Relaxed structures from a DFT study of these cases:
- the reaction Hf(NMe2)4 → C8H23HfN4* + H* (by C-H scission; Hf(NMe2)4 = tetrakis(dimethylamido)hafnium) at a full inhibitor layer of 3-hexyne (bound by hexyne → C6H9* + ½ H2; 3.2 per nm²), less one molecule per cell, on bare Ru(0001)
- tetrakis(dimethylamido)hafnium adsorbed on a full inhibitor layer of 3-hexyne (bound by hexyne → C6H9* + ½ H2; 3.2 per nm²), less one molecule per cell, on bare Ru(0001)
- the reaction Hf(NMe2)4 → Hf(NMe2)3* + NMe2* (Hf(NMe2)4 = tetrakis(dimethylamido)hafnium) at a full inhibitor layer of 3-hexyne (bound by hexyne → C6H9* + ½ H2; 3.2 per nm²) on bare Ru(0001)
- the reaction Hf(NMe2)4 → Hf(NMe2)3* + NMe2* (Hf(NMe2)4 = tetrakis(dimethylamido)hafnium) at a full inhibitor layer of 3-hexyne (bound by hexyne → C6H9* + ½ H2; 3.2 per nm²), less one molecule per cell, on bare Ru(0001)
- the reaction Hf(NMe2)4 → C8H23HfN4* + H* (by C-H scission; Hf(NMe2)4 = tetrakis(dimethylamido)hafnium) at a full inhibitor layer of 3-hexyne (bound by hexyne → C6H9* + ½ H2; 3.2 per nm²) on bare Ru(0001)
- tetrakis(dimethylamido)hafnium adsorbed on a full inhibitor layer of 3-hexyne (bound by hexyne → C6H9* + ½ H2; 3.2 per nm²) on bare Ru(0001)

They can include metastable forms and reference structures, such as a clean host or a free molecule. Learned potentials proposed many of the starting structures, and made any amorphous part.

A slab (C30H45Ru100), relaxed in r2SCAN+rVV10 with the first 50 atoms held:
175
Lattice="13.485 0 0 -6.7425 11.6784 0 0 0 25" pbc="T T F"
Ru 0 1.557 6
Ru 2.697 1.557 6
Ru 5.394 1.557 6
Ru 8.091 1.557 6
Ru 10.788 1.557 6
Ru -1.349 3.893 6
Ru 1.348 3.893 6
Ru 4.045 3.893 6
Ru 6.742 3.893 6
Ru 9.439 3.893 6
Ru -2.697 6.229 6
Ru 0 6.229 6
Ru 2.697 6.229 6
Ru 5.394 6.229 6
Ru 8.091 6.229 6
Ru -4.046 8.564 6
Ru -1.349 8.564 6
Ru 1.348 8.564 6
Ru 4.045 8.564 6
Ru 6.742 8.564 6
Ru -5.394 10.9 6
Ru -2.697 10.9 6
Ru 0 10.9 6
Ru 2.697 10.9 6
Ru 5.394 10.9 6
Ru 1.348 0.779 8.126
Ru 4.045 0.779 8.126
Ru 6.742 0.779 8.126
Ru 9.439 0.779 8.126
Ru 12.136 0.779 8.126
Ru 0 3.114 8.126
Ru 2.697 3.114 8.126
Ru 5.394 3.114 8.126
Ru 8.091 3.114 8.126
Ru 10.788 3.114 8.126
Ru -1.349 5.45 8.126
Ru 1.348 5.45 8.126
Ru 4.045 5.45 8.126
Ru 6.742 5.45 8.126
Ru 9.439 5.45 8.126
Ru -2.697 7.786 8.126
Ru 0 7.786 8.126
Ru 2.697 7.786 8.126
Ru 5.394 7.786 8.126
Ru 8.091 7.786 8.126
Ru -4.046 10.121 8.126
Ru -1.349 10.121 8.126
Ru 1.348 10.121 8.126
Ru 4.045 10.121 8.126
Ru 6.742 10.121 8.126
Ru -0.01 1.55 10.238
Ru 8.094 1.559 10.249
Ru 10.791 1.56 10.233
Ru -1.353 3.889 10.235
Ru 1.34 3.902 10.203
Ru 4.044 3.877 10.226
Ru 9.436 3.907 10.23
Ru 0.001 6.241 10.245
Ru 2.701 6.21 10.237
Ru -4.045 8.558 10.213
Ru -1.34 8.571 10.232
Ru 1.358 8.569 10.238
Ru 4.039 8.56 10.235
Ru -2.701 10.896 10.247
Ru 0.01 10.906 10.234
Ru 2.698 10.919 10.247
Ru 5.395 10.895 10.245
Ru 2.702 1.569 10.252
Ru 5.407 1.573 10.254
Ru 6.729 3.878 10.253
Ru -2.694 6.242 10.261
Ru 5.386 6.209 10.268
Ru 8.096 6.235 10.267
Ru 6.74 8.573 10.253
Ru -5.388 10.881 10.252
Ru 4.007 0.749 12.279
Ru 1.365 0.757 12.273
Ru 2.69 3.074 12.324
Ru 8.072 3.13 12.332
Ru 10.742 3.195 12.339
Ru 1.325 5.443 12.266
Ru -1.31 5.468 12.285
Ru 6.749 5.483 12.297
Ru 2.662 7.722 12.347
Ru -2.623 7.758 12.346
Ru 0.001 7.779 12.345
Ru 5.438 7.776 12.286
Ru -1.344 10.124 12.262
Ru 1.312 10.139 12.348
Ru 6.724 10.151 12.289
Ru 6.784 0.729 12.385
Ru 12.147 0.729 12.382
Ru 9.475 0.825 12.352
Ru 0.03 3.14 12.365
Ru 4.039 5.508 12.385
Ru 9.475 5.509 12.359
Ru 8.005 7.751 12.385
Ru -4.032 10.141 12.366
Ru 4.062 10.109 12.392
Ru 5.412 3.11 12.717
C -1.319 2.316 13.784
C -4.099 8.503 13.786
C 2.658 9.195 13.807
C 10.89 1.725 13.871
C -3.947 7.1 13.918
C 1.352 8.647 13.901
C 4.217 4.187 14.036
C 6.472 1.981 14.079
C 3.575 2.96 14.114
C 7.127 3.198 14.137
C -0.3 3.004 14.508
C -4.072 9.758 14.501
C 3.722 9.806 14.539
H 5.321 0.268 14.574
C 6.312 0.715 14.638
C 4.271 5.483 14.586
H 7.284 9.925 14.711
H -1.384 4.85 14.764
H 5.255 5.902 14.785
H 5.078 8.133 14.815
H -1.324 8.065 14.887
H 2.797 1.216 15.032
H 0.46 2.366 14.956
H -3.133 9.978 15.01
H 3.449 10.743 15.013
H 9.447 0.809 15.148
H 7.258 5.099 15.094
H -0.891 9.751 15.107
C 10.292 1.489 15.238
H 9.632 5.372 15.179
H 2.234 5.48 15.241
C -5.293 10.256 15.231
C 3.371 2.099 15.331
C -0.653 4.234 15.305
C 9.707 6.457 15.279
C 0.776 8.378 15.288
H -5.325 11.348 15.274
C 7.321 4.04 15.363
H 3.053 7.03 15.431
C 4.695 9.004 15.362
H 0.223 4.857 15.496
C 3.182 5.954 15.506
H 0.899 7.314 15.504
C -0.69 8.739 15.467
H 1.065 11.071 15.509
H 9.864 2.442 15.573
H -2.748 6.649 15.603
H 5.549 9.615 15.647
H 4.339 1.726 15.679
H 8.364 3.898 15.673
C 7.15 0.217 15.791
H 11.888 0.156 15.847
H 7.722 7.054 15.941
H 1.388 8.918 16.022
H 7.766 1.017 16.198
H 1.789 3.329 16.203
C 11.291 0.967 16.269
H 5.367 3.906 16.292
H -1.101 3.977 16.277
C 8.738 6.976 16.339
H 4.231 8.64 16.289
H -5.35 9.878 16.262
C 2.686 2.795 16.509
C 6.41 3.736 16.548
H -0.977 8.681 16.522
H 11.981 1.75 16.583
H 3.409 5.716 16.553
H -0.242 11.533 16.594
H -4.452 7.968 16.678
H 6.512 2.7 16.875
H 3.352 3.513 16.987
H 10.773 0.592 17.155
H 8.72 6.312 17.206
H 2.403 2.053 17.259
H 6.662 4.382 17.392

A slab (C38H69HfN4Ru100), relaxed in r2SCAN+rVV10 with the first 50 atoms held:
212
Lattice="13.485 0 0 -6.7425 11.6784 0 0 0 30" pbc="T T F"
Ru 0 1.557 6
Ru 2.697 1.557 6
Ru 5.394 1.557 6
Ru 8.091 1.557 6
Ru 10.788 1.557 6
Ru -1.349 3.893 6
Ru 1.348 3.893 6
Ru 4.045 3.893 6
Ru 6.742 3.893 6
Ru 9.439 3.893 6
Ru -2.697 6.229 6
Ru 0 6.229 6
Ru 2.697 6.229 6
Ru 5.394 6.229 6
Ru 8.091 6.229 6
Ru -4.046 8.564 6
Ru -1.349 8.564 6
Ru 1.348 8.564 6
Ru 4.045 8.564 6
Ru 6.742 8.564 6
Ru -5.394 10.9 6
Ru -2.697 10.9 6
Ru 0 10.9 6
Ru 2.697 10.9 6
Ru 5.394 10.9 6
Ru 1.348 0.779 8.126
Ru 4.045 0.779 8.126
Ru 6.742 0.779 8.126
Ru 9.439 0.779 8.126
Ru 12.136 0.779 8.126
Ru 0 3.114 8.126
Ru 2.697 3.114 8.126
Ru 5.394 3.114 8.126
Ru 8.091 3.114 8.126
Ru 10.788 3.114 8.126
Ru -1.349 5.45 8.126
Ru 1.348 5.45 8.126
Ru 4.045 5.45 8.126
Ru 6.742 5.45 8.126
Ru 9.439 5.45 8.126
Ru -2.697 7.786 8.126
Ru 0 7.786 8.126
Ru 2.697 7.786 8.126
Ru 5.394 7.786 8.126
Ru 8.091 7.786 8.126
Ru -4.046 10.121 8.126
Ru -1.349 10.121 8.126
Ru 1.348 10.121 8.126
Ru 4.045 10.121 8.126
Ru 6.742 10.121 8.126
Ru -0.009 1.549 10.24
Ru 2.706 1.567 10.243
Ru 8.089 1.56 10.246
Ru 10.79 1.564 10.235
Ru -1.351 3.889 10.229
Ru 1.344 3.897 10.204
Ru 4.046 3.877 10.229
Ru 9.437 3.905 10.227
Ru 0.001 6.24 10.243
Ru 2.701 6.209 10.237
Ru -4.044 8.558 10.212
Ru -1.338 8.569 10.238
Ru 1.359 8.567 10.236
Ru 4.041 8.561 10.232
Ru 6.744 8.57 10.243
Ru -2.702 10.895 10.247
Ru 0.01 10.903 10.233
Ru 2.696 10.921 10.243
Ru 5.4 10.902 10.248
Ru 5.405 1.573 10.251
Ru 6.727 3.876 10.254
Ru -2.696 6.237 10.258
Ru 5.384 6.21 10.266
Ru 8.1 6.238 10.269
Ru -5.392 10.883 10.256
Ru 4.002 0.743 12.276
Ru 1.388 0.755 12.291
Ru 9.468 0.816 12.334
Ru 0.035 3.144 12.349
Ru 2.684 3.074 12.328
Ru 8.069 3.132 12.324
Ru 10.74 3.176 12.343
Ru 1.329 5.444 12.263
Ru -1.311 5.462 12.279
Ru 6.751 5.483 12.292
Ru -2.596 7.744 12.342
Ru 2.669 7.722 12.348
Ru 0.007 7.776 12.348
Ru 5.441 7.783 12.282
Ru -1.342 10.128 12.26
Ru 1.315 10.136 12.348
Ru 6.733 10.131 12.302
Ru 6.768 0.723 12.39
Ru 4.047 5.516 12.391
Ru 9.467 5.516 12.36
Ru 8.008 7.754 12.384
Ru -4.02 10.134 12.377
Ru 4.059 10.117 12.375
Ru 12.093 0.775 12.452
Ru 5.408 3.11 12.729
H -6.729 11.673 13.384
C -4.02 8.455 13.761
C 2.689 9.185 13.804
C -1.338 2.355 13.856
C -3.963 7.043 13.905
C 1.377 8.653 13.909
C 10.845 1.858 13.966
C 4.258 4.232 14.044
C 6.478 1.954 14.08
C 3.566 3.03 14.122
C 7.121 3.178 14.133
C -0.24 3.04 14.476
C -3.909 9.682 14.51
C 3.758 9.819 14.51
H 5.324 0.252 14.626
C 6.328 0.676 14.629
C 4.368 5.523 14.593
H 5.368 5.927 14.737
H 5.172 8.185 14.731
H -1.289 4.893 14.826
H 0.539 2.391 14.869
H -1.228 7.881 14.908
H -2.921 9.879 14.924
H 7.491 9.878 14.94
H 3.481 10.754 14.992
H 2.789 1.307 15.087
H 9.048 1.8 15.073
H 0.444 4.98 15.114
H 7.239 5.07 15.099
C -0.432 4.336 15.228
H 9.609 5.341 15.181
H -0.934 9.591 15.159
C 10.113 1.696 15.275
C 9.658 6.424 15.281
C 0.839 8.366 15.307
C 4.787 9.048 15.29
H 1.363 11.278 15.267
C 3.371 2.194 15.359
C 7.321 4.012 15.362
H 2.387 5.534 15.402
H 3.181 7.104 15.421
C -5.032 10.184 15.355
H -5.033 11.275 15.401
H 1.062 7.323 15.544
C -0.649 8.594 15.501
H 5.639 9.691 15.517
H 10.241 0.673 15.646
C 3.34 6.039 15.557
H -2.818 6.646 15.65
C 7.25 0.124 15.696
H 4.345 1.827 15.701
H 8.365 3.88 15.662
H 7.647 7.055 15.824
H 10.471 3.699 16.04
H 1.408 8.979 16.02
H 1.774 3.412 16.219
H 4.381 8.669 16.239
H 12.491 0.625 16.276
H 7.638 0.917 16.341
H 5.38 3.877 16.32
H -0.606 4.186 16.303
C 8.624 6.913 16.296
H -0.023 11.093 16.33
C 10.513 2.665 16.384
H -4.996 9.806 16.397
C 2.702 2.931 16.522
H 0.785 1.058 16.624
C 6.427 3.694 16.556
H 3.651 5.878 16.599
H -0.924 8.489 16.557
H 11.529 2.484 16.737
H 8.918 7.868 16.732
H -2.297 11.557 16.787
C -0.103 0.498 16.884
H 6.527 2.649 16.861
H 3.353 3.704 16.93
H 8.512 6.189 17.108
H 9.833 2.557 17.235
H 2.483 2.227 17.329
H -3.051 10.057 17.324
H 6.697 4.322 17.411
H 4.607 10.998 17.599
C -2.526 10.954 17.674
N 6.68 11.326 17.878
H 5.528 9.568 18.08
H -1.575 10.623 18.116
C 5.432 10.646 18.224
H 4.489 1.821 18.398
N 3.419 0.017 18.64
H -3.592 7.252 18.867
Hf -5.066 10.818 19.111
C 4.151 1.14 19.189
H 7.369 7.269 19.197
H -2.691 8.711 19.311
H 5.192 10.84 19.274
N -4.772 8.873 19.543
C -3.551 8.092 19.572
H 5.044 0.8 19.733
H 0.918 1.753 19.684
H 3.526 1.707 19.881
C 7.555 8.08 19.914
H 6.652 8.7 19.957
H -3.377 7.677 20.575
C 0.733 1.392 20.705
N -5.71 11.654 20.821
H -0.321 1.605 20.934
H 7.684 7.628 20.908
H 1.354 1.997 21.38
H -5.703 10.08 22.195
C -5.93 11.146 22.154
H 6.512 11.289 22.472
H -5.293 11.656 22.889

A slab (C38H69HfN4Ru100, net moment 0.7 μB), relaxed in r2SCAN+rVV10 with the first 50 atoms held:
212
Lattice="13.485 0 0 -6.7425 11.6784 0 0 0 30" pbc="T T F"
Ru 0 1.557 6
Ru 2.697 1.557 6
Ru 5.394 1.557 6
Ru 8.091 1.557 6
Ru 10.788 1.557 6
Ru -1.349 3.893 6
Ru 1.348 3.893 6
Ru 4.045 3.893 6
Ru 6.742 3.893 6
Ru 9.439 3.893 6
Ru -2.697 6.229 6
Ru 0 6.229 6
Ru 2.697 6.229 6
Ru 5.394 6.229 6
Ru 8.091 6.229 6
Ru -4.046 8.564 6
Ru -1.349 8.564 6
Ru 1.348 8.564 6
Ru 4.045 8.564 6
Ru 6.742 8.564 6
Ru -5.394 10.9 6
Ru -2.697 10.9 6
Ru 0 10.9 6
Ru 2.697 10.9 6
Ru 5.394 10.9 6
Ru 1.348 0.779 8.126
Ru 4.045 0.779 8.126
Ru 6.742 0.779 8.126
Ru 9.439 0.779 8.126
Ru 12.136 0.779 8.126
Ru 0 3.114 8.126
Ru 2.697 3.114 8.126
Ru 5.394 3.114 8.126
Ru 8.091 3.114 8.126
Ru 10.788 3.114 8.126
Ru -1.349 5.45 8.126
Ru 1.348 5.45 8.126
Ru 4.045 5.45 8.126
Ru 6.742 5.45 8.126
Ru 9.439 5.45 8.126
Ru -2.697 7.786 8.126
Ru 0 7.786 8.126
Ru 2.697 7.786 8.126
Ru 5.394 7.786 8.126
Ru 8.091 7.786 8.126
Ru -4.046 10.121 8.126
Ru -1.349 10.121 8.126
Ru 1.348 10.121 8.126
Ru 4.045 10.121 8.126
Ru 6.742 10.121 8.126
Ru -0.009 1.55 10.24
Ru 2.707 1.567 10.243
Ru 8.091 1.561 10.246
Ru 10.789 1.564 10.233
Ru -1.351 3.889 10.23
Ru 1.344 3.896 10.204
Ru 4.046 3.876 10.23
Ru 9.437 3.906 10.227
Ru 0.001 6.239 10.244
Ru 2.701 6.208 10.237
Ru -4.044 8.558 10.212
Ru -1.338 8.569 10.238
Ru 1.359 8.567 10.236
Ru 4.041 8.56 10.233
Ru 6.742 8.57 10.242
Ru -2.702 10.895 10.246
Ru 0.01 10.903 10.232
Ru 2.696 10.92 10.245
Ru 5.406 1.573 10.251
Ru 6.727 3.876 10.255
Ru -2.695 6.237 10.259
Ru 5.384 6.21 10.266
Ru 8.1 6.238 10.27
Ru -5.391 10.882 10.255
Ru 5.399 10.902 10.251
Ru 4.004 0.744 12.275
Ru 1.388 0.756 12.29
Ru 9.471 0.819 12.337
Ru 2.684 3.075 12.33
Ru 8.07 3.13 12.326
Ru 10.741 3.178 12.346
Ru 1.33 5.443 12.263
Ru -1.31 5.463 12.281
Ru 6.751 5.484 12.292
Ru -2.596 7.746 12.345
Ru 2.671 7.72 12.349
Ru 0.007 7.776 12.348
Ru 5.442 7.782 12.283
Ru -1.342 10.127 12.26
Ru 1.314 10.135 12.345
Ru 6.731 10.129 12.302
Ru 6.767 0.723 12.387
Ru 12.097 0.772 12.44
Ru 0.038 3.138 12.354
Ru 4.048 5.516 12.389
Ru 9.468 5.516 12.36
Ru 8.009 7.755 12.382
Ru -4.022 10.134 12.372
Ru 4.055 10.116 12.377
Ru 5.409 3.11 12.726
H 0.005 -0.001 13.378
C -1.345 2.377 13.845
C -4.022 8.47 13.765
C 2.68 9.181 13.804
C -3.97 7.059 13.905
C 1.367 8.647 13.906
C 10.858 1.833 13.958
C 4.264 4.236 14.046
C 6.472 1.95 14.079
C 3.566 3.037 14.124
C 7.123 3.169 14.135
C -0.24 3.032 14.484
C -3.942 9.705 14.505
C 3.726 9.844 14.516
H 5.311 0.251 14.617
C 6.316 0.673 14.628
C 4.379 5.527 14.591
H 5.381 5.931 14.727
H -1.25 4.912 14.811
H 5.197 8.269 14.801
H 0.504 2.357 14.906
H -1.242 7.884 14.908
H 7.447 9.829 14.91
H -2.965 9.921 14.937
H 3.414 10.779 14.972
H 2.796 1.306 15.089
H 9.079 1.718 15.093
H 0.485 4.962 15.11
H 7.25 5.058 15.106
H -0.944 9.595 15.15
C -0.407 4.339 15.222
H 9.592 5.349 15.17
C 10.149 1.666 15.281
C 9.644 6.431 15.277
C 0.827 8.366 15.303
C 4.761 9.123 15.336
C -5.095 10.182 15.333
H 1.319 11.236 15.289
C 3.382 2.193 15.357
C 7.327 3.999 15.366
H 2.405 5.544 15.42
H 3.203 7.114 15.426
H -5.147 11.273 15.364
H 1.048 7.322 15.543
C -0.661 8.599 15.497
C 3.36 6.049 15.563
H 5.575 9.807 15.581
C 7.225 0.122 15.705
H 10.337 0.661 15.674
H 4.36 1.826 15.682
H 8.37 3.859 15.664
H -2.833 6.649 15.652
H 7.626 7.045 15.818
H 10.471 3.698 15.977
H 1.397 8.977 16.016
H 7.641 0.92 16.324
H 1.776 3.364 16.268
H 5.386 3.883 16.327
H -0.59 4.2 16.296
C 8.605 6.915 16.29
H 4.34 8.746 16.279
C 10.529 2.678 16.357
H -5.052 9.822 16.375
H -0.07 11.128 16.361
C 2.732 2.916 16.538
H 12.52 0.607 16.606
C 6.43 3.684 16.559
H 3.682 5.89 16.601
H -0.936 8.502 16.553
H 11.545 2.523 16.719
H 8.888 7.875 16.722
H 0.82 1.056 16.924
H 6.516 2.637 16.859
H 3.373 3.712 16.917
H -2.42 11.677 16.885
H 8.502 6.192 17.104
C -0.059 0.487 17.19
H 9.849 2.588 17.21
H 2.565 2.209 17.355
H 6.711 4.304 17.416
H -3.141 10.148 17.387
C -2.586 11.023 17.751
H 4.669 11.002 17.986
H 5.582 9.497 18.145
H -1.606 10.664 18.098
N 6.761 11.257 18.161
C 5.528 10.537 18.477
H 4.444 1.866 18.59
N 3.433 0.025 18.815
H -3.453 7.27 18.773
H 7.506 7.174 19.152
H -2.595 8.716 19.329
C 4.19 1.129 19.364
Hf -5.006 10.761 19.351
C -3.43 8.048 19.547
N -4.676 8.786 19.606
H 5.355 10.548 19.558
H 5.136 0.781 19.805
C 7.686 7.926 19.931
H 6.766 8.51 20.046
H 0.917 1.618 20.139
H 3.619 1.636 20.143
H -3.221 7.553 20.506
H 7.853 7.395 20.879
C 0.774 1.18 21.136
N -5.602 11.454 21.143
H -0.283 1.328 21.4
H 1.382 1.765 21.84
H -5.491 9.785 22.394
C -5.763 10.84 22.44
H 6.684 10.914 22.796
H -5.126 11.321 23.197

A slab (C32H60HfN4Ru100), relaxed in r2SCAN+rVV10 with the first 50 atoms held:
197
Lattice="13.485 0 0 -6.7425 11.6784 0 0 0 30" pbc="T T F"
Ru 0 1.557 6
Ru 2.697 1.557 6
Ru 5.394 1.557 6
Ru 8.091 1.557 6
Ru 10.788 1.557 6
Ru -1.349 3.893 6
Ru 1.348 3.893 6
Ru 4.045 3.893 6
Ru 6.742 3.893 6
Ru 9.439 3.893 6
Ru -2.697 6.229 6
Ru 0 6.229 6
Ru 2.697 6.229 6
Ru 5.394 6.229 6
Ru 8.091 6.229 6
Ru -4.046 8.564 6
Ru -1.349 8.564 6
Ru 1.348 8.564 6
Ru 4.045 8.564 6
Ru 6.742 8.564 6
Ru -5.394 10.9 6
Ru -2.697 10.9 6
Ru 0 10.9 6
Ru 2.697 10.9 6
Ru 5.394 10.9 6
Ru 1.348 0.779 8.126
Ru 4.045 0.779 8.126
Ru 6.742 0.779 8.126
Ru 9.439 0.779 8.126
Ru 12.136 0.779 8.126
Ru 0 3.114 8.126
Ru 2.697 3.114 8.126
Ru 5.394 3.114 8.126
Ru 8.091 3.114 8.126
Ru 10.788 3.114 8.126
Ru -1.349 5.45 8.126
Ru 1.348 5.45 8.126
Ru 4.045 5.45 8.126
Ru 6.742 5.45 8.126
Ru 9.439 5.45 8.126
Ru -2.697 7.786 8.126
Ru 0 7.786 8.126
Ru 2.697 7.786 8.126
Ru 5.394 7.786 8.126
Ru 8.091 7.786 8.126
Ru -4.046 10.121 8.126
Ru -1.349 10.121 8.126
Ru 1.348 10.121 8.126
Ru 4.045 10.121 8.126
Ru 6.742 10.121 8.126
Ru 10.788 1.556 10.23
Ru -1.356 3.89 10.24
Ru 1.342 3.896 10.238
Ru 4.043 3.88 10.223
Ru 6.75 3.901 10.236
Ru 9.436 3.905 10.23
Ru 2.709 6.207 10.236
Ru -4.047 8.56 10.218
Ru -1.336 8.575 10.246
Ru 1.353 8.564 10.23
Ru 4.033 8.559 10.24
Ru 6.734 8.569 10.246
Ru -2.705 10.893 10.238
Ru -0.001 10.915 10.248
Ru 5.391 10.895 10.243
Ru -0.012 1.548 10.253
Ru 2.689 1.559 10.256
Ru 5.391 1.56 10.262
Ru 8.098 1.564 10.251
Ru -2.692 6.239 10.258
Ru -0.001 6.242 10.254
Ru 5.381 6.222 10.253
Ru 8.099 6.241 10.263
Ru -5.382 10.889 10.257
Ru 2.698 10.915 10.253
Ru 1.353 0.747 12.297
Ru 6.806 0.775 12.299
Ru 8.059 3.146 12.287
Ru 10.735 3.193 12.341
Ru -1.314 5.467 12.294
Ru 1.322 5.454 12.274
Ru 6.757 5.451 12.289
Ru 2.67 7.715 12.347
Ru 5.422 7.765 12.295
Ru 6.721 10.14 12.286
Ru -1.341 10.178 12.283
Ru 12.143 0.729 12.391
Ru 4.057 0.834 12.366
Ru 9.431 0.818 12.369
Ru 0.009 3.138 12.388
Ru 2.615 3.067 12.364
Ru 5.495 3.07 12.362
Ru 4.05 5.453 12.377
Ru 9.445 5.497 12.368
Ru -2.613 7.758 12.366
Ru -0.019 7.79 12.355
Ru 8.007 7.766 12.368
Ru -4.029 10.142 12.376
Ru 4.073 10.09 12.398
Ru 1.31 10.182 12.354
C 12.128 2.265 13.821
C 4.067 3.771 13.753
C -4.06 8.475 13.781
C 1.363 8.666 13.849
C 2.665 9.216 13.806
C 10.826 1.716 13.875
C 4.065 2.348 13.893
C -4.033 7.056 13.894
C -0.369 3 14.546
C 4.065 4.994 14.509
C -3.986 9.718 14.509
C 3.782 9.701 14.545
H 4.914 7.849 14.666
H -1.483 4.84 14.768
H 1.941 5.123 14.815
H 7.392 10.02 14.843
H -0.768 10.06 14.887
H 0.431 2.41 14.995
H 5.022 5.258 14.961
H -3.009 9.918 14.952
H 9.336 0.739 15.095
H 9.677 5.314 15.136
H -0.101 7.634 15.057
H 3.622 10.636 15.071
H 3.863 0.686 15.244
H 6.274 1.331 15.244
C 10.155 1.46 15.217
C 0.637 8.439 15.166
C 4.15 1.741 15.282
C -0.783 4.214 15.339
C 2.869 5.365 15.345
C 9.446 6.378 15.25
C 4.683 8.738 15.276
C -5.136 10.252 15.325
H 7.314 6.066 15.363
H -5.075 11.341 15.417
H 9.663 2.396 15.512
H 0.073 4.832 15.611
H 2.86 6.434 15.566
H 5.626 9.211 15.554
C -0.057 9.709 15.646
H -3.23 6.815 15.85
H 0.662 10.517 15.803
H 11.763 0.189 15.943
C 5.553 1.871 15.868
H 3.421 2.248 15.927
H 5.869 2.916 15.902
H 1.367 8.101 15.911
C 8.106 6.529 15.962
H 7.845 7.58 16.097
H 4.21 8.371 16.197
C 11.123 0.998 16.305
H -1.297 3.931 16.269
H 2.86 4.821 16.301
H -5.151 9.831 16.34
H 11.779 1.81 16.62
H -0.597 9.537 16.582
H 5.591 1.458 16.878
H 8.13 6.045 16.941
H 10.577 0.641 17.181
H -3.177 8.578 17.162
H 2.522 9.873 17.168
H -2.539 10.959 17.266
H -0.271 7.322 17.518
H 7.977 0.242 17.85
H 0.909 6.075 17.944
H -0.829 5.766 18.137
C -0.046 6.532 18.248
H 2.427 8.433 18.202
C 2.449 9.526 18.211
C -3.067 8.531 18.258
C -2.477 10.838 18.36
H -2.774 7.512 18.524
H -4.064 8.715 18.686
N -2.096 9.492 18.734
H 3.377 9.837 18.716
H -1.753 11.57 18.73
H -3.461 11.11 18.772
N 1.278 10.055 18.87
C 1.281 11.502 18.87
H 8.93 0.226 19.349
H 7.168 0.219 19.429
N 0.002 7.069 19.594
Hf -0.323 9.065 19.666
H 1.188 5.526 20.413
H -0.557 5.284 20.576
C 0.235 6.047 20.587
H 0.267 6.489 21.584
N -0.475 9.668 21.601
H -2.564 9.503 21.721
H 1.587 10.009 21.817
C -1.715 9.797 22.341
C 0.664 10.086 22.396
H -1.882 10.832 22.675
H 0.562 11.13 22.731
H -1.716 9.163 23.24
H 0.778 9.467 23.298
